Relaxed crystal structures

Y2S3 (Pnma), relaxed in r2SCAN:
{"group": "Pnma", "cell": {"a": 10.64, "b": 3.872, "c": 10.511}, "sites": [["Y", "4c", 0.0099, 0.25, 0.1869], ["Y", "4c", 0.1916, 0.25, 0.5045], ["S", "4c", 0.1188, 0.25, 0.9445], ["S", "4c", 0.2729, 0.25, 0.195], ["S", "4c", 0.4535, 0.25, 0.8728]]}

YWN3 (Pna21), relaxed in r2SCAN:
{"group": "Pna2_1", "cell": {"a": 5.56, "b": 5.442, "c": 7.952}, "sites": [["Y", "4a", 0.0461, 0.984, 0.255], ["W", "4a", -0.0137, 0.4955, 0.0112], ["N", "4a", 0.4793, 0.0931, 0.235], ["N", "4a", 0.3036, 0.7058, 0.0354], ["N", "4a", 0.2828, 0.709, 0.4375]]}

YWN3 (Pna21), relaxed in r2SCAN:
{"group": "Pna2_1", "cell": {"a": 5.649, "b": 5.426, "c": 7.857}, "sites": [["Y", "4a", 0.06, 0.9872, 0.255], ["W", "4a", 0.0309, 0.4873, 0.025], ["N", "4a", 0.4777, 0.092, 0.2532], ["N", "4a", 0.2915, 0.7009, 0.0521], ["N", "4a", 0.3055, 0.6993, 0.4553]]}

YWN3 (R3c), relaxed in r2SCAN:
{"group": "R3c", "cell": {"a": 5.544, "c": 13.78}, "sites": [["Y", "6a", 0, 0, 0.265], ["W", "6a", 0, 0, 0.0063], ["N", "18b", 0.0857, 0.3364, 0.0668]]}

Y2WMoN6 (Pc), relaxed in r2SCAN:
{"group": "Pn", "cell": {"a": 7.844, "b": 5.695, "c": 5.42, "beta": 89.89}, "sites": [["Y", "2a", 0.255, 0.816, 0.9874], ["Y", "2a", 0.7557, 0.6875, 0.0126], ["W", "2a", 0.0278, 0.7849, 0.4862], ["Mo", "2a", 0.5286, 0.7109, 0.5146], ["N", "2a", 0.2548, 0.2288, 0.0915], ["N", "2a", 0.7543, 0.2763, 0.9049], ["N", "2a", 0.0554, 0.0421, 0.6961], ["N", "2a", 0.5537, 0.457, 0.3013], ["N", "2a", 0.4571, 0.0603, 0.6972], ["N", "2a", 0.9562, 0.4407, 0.3013]]}

YWN3 (P212121), relaxed in r2SCAN:
{"group": "P2_12_12_1", "cell": {"a": 5.687, "b": 5.525, "c": 7.686}, "sites": [["Y", "4a", 0.3118, 0.9947, 0.4981], ["W", "4a", 0.2393, 0.458, 0.2481], ["N", "4a", 0.7222, 0.0931, 0.4996], ["N", "4a", 0.555, 0.7034, 0.2959], ["N", "4a", 0.5463, 0.6955, 0.6974]]}

Y2TaReN6 (R3), relaxed in r2SCAN:
{"group": "R3", "cell": {"a": 5.575, "c": 13.746}, "sites": [["Y", "3a", 0, 0, 0.265], ["Y", "3a", 0, 0, 0.7729], ["Re", "3a", 0, 0, 0.0096], ["Ta", "3a", 0, 0, 0.5086], ["N", "9b", 0.0832, 0.3271, 0.0691], ["N", "9b", 0.6531, 0.9153, 0.5706]]}

Y2VReN6 (R3), relaxed in r2SCAN:
{"group": "R3", "cell": {"a": 5.479, "c": 13.515}, "sites": [["Y", "3a", 0, 0, 0.265], ["Y", "3a", 0, 0, 0.7687], ["Re", "3a", 0, 0, 0.0118], ["V", "3a", 0, 0, 0.5153], ["N", "9b", 0.0878, 0.3316, 0.0706], ["N", "9b", 0.6681, 0.9122, 0.5703]]}

YWN3 (Ama2), relaxed in r2SCAN:
{"group": "Ama2", "cell": {"a": 7.377, "b": 10.17, "c": 3.209}, "sites": [["Y", "4b", 0.25, 0.2352, 0], ["W", "4a", 0, 0, 0.3724], ["N", "4b", 0.25, 0.0671, 0.4808], ["N", "8c", 0.0588, 0.3672, 0.507]]}

Y2TaReN6 (Pmn21), relaxed in r2SCAN:
{"group": "Pmn2_1", "cell": {"a": 3.68, "b": 14.78, "c": 5.53}, "sites": [["Y", "2a", 0, 0.9291, 0.1235], ["Y", "2a", 0, 0.4281, 0.388], ["Re", "2a", 0, 0.1613, 0.0627], ["Ta", "2a", 0, 0.6652, 0.4306], ["N", "2a", 0, 0.8199, 0.4537], ["N", "2a", 0, 0.0532, 0.8699], ["N", "2a", 0, 0.1211, 0.3595], ["N", "2a", 0, 0.2932, 0.0593], ["N", "2a", 0, 0.5559, 0.6115], ["N", "2a", 0, 0.6316, 0.1096]]}

YMoN3 (Pnma), relaxed in r2SCAN:
{"group": "Pnma", "cell": {"a": 14.743, "b": 3.649, "c": 5.464}, "sites": [["Y", "4c", 0.1731, 0.25, 0.13], ["Mo", "4c", 0.4118, 0.25, 0.0762], ["N", "4c", 0.0566, 0.25, 0.4497], ["N", "4c", 0.3041, 0.25, 0.8963], ["N", "4c", 0.3803, 0.25, 0.388]]}

Y2TaReN6 (Pc), relaxed in r2SCAN:
{"group": "Pn", "cell": {"a": 7.873, "b": 5.65, "c": 5.446, "beta": 89.6}, "sites": [["Y", "2a", 0.255, 0.816, 0.9874], ["Y", "2a", 0.756, 0.697, 0.013], ["Ta", "2a", 0.025, 0.7765, 0.4879], ["Re", "2a", 0.5244, 0.719, 0.5112], ["N", "2a", 0.248, 0.2303, 0.0915], ["N", "2a", 0.7603, 0.2775, 0.904], ["N", "2a", 0.0539, 0.0489, 0.707], ["N", "2a", 0.5531, 0.4637, 0.3031], ["N", "2a", 0.4562, 0.0503, 0.691], ["N", "2a", 0.9529, 0.4405, 0.2923]]}

Y2TaReN6 (C2), relaxed in r2SCAN:
{"group": "C2", "cell": {"a": 11.074, "b": 9.527, "c": 6.281, "beta": 111.71}, "sites": [["Y", "2a", 0, 0.912, 0], ["Y", "2b", 0, 0.0913, 0.5], ["Y", "2a", 0, 0.2927, 0], ["Y", "2b", 0, 0.713, 0.5], ["Re", "4c", 0.2936, 0.0893, 0.0223], ["Ta", "4c", 0.2894, 0.9087, 0.5179], ["N", "4c", 0.1182, 0.1046, 0.9115], ["N", "4c", 0.1046, 0.8877, 0.3955], ["N", "4c", 0.3642, 0.2557, 0.0818], ["N", "4c", 0.3724, 0.7391, 0.6076], ["N", "4c", 0.3542, -0.0045, 0.8244], ["N", "4c", 0.3602, 1.006, 0.3026]]}
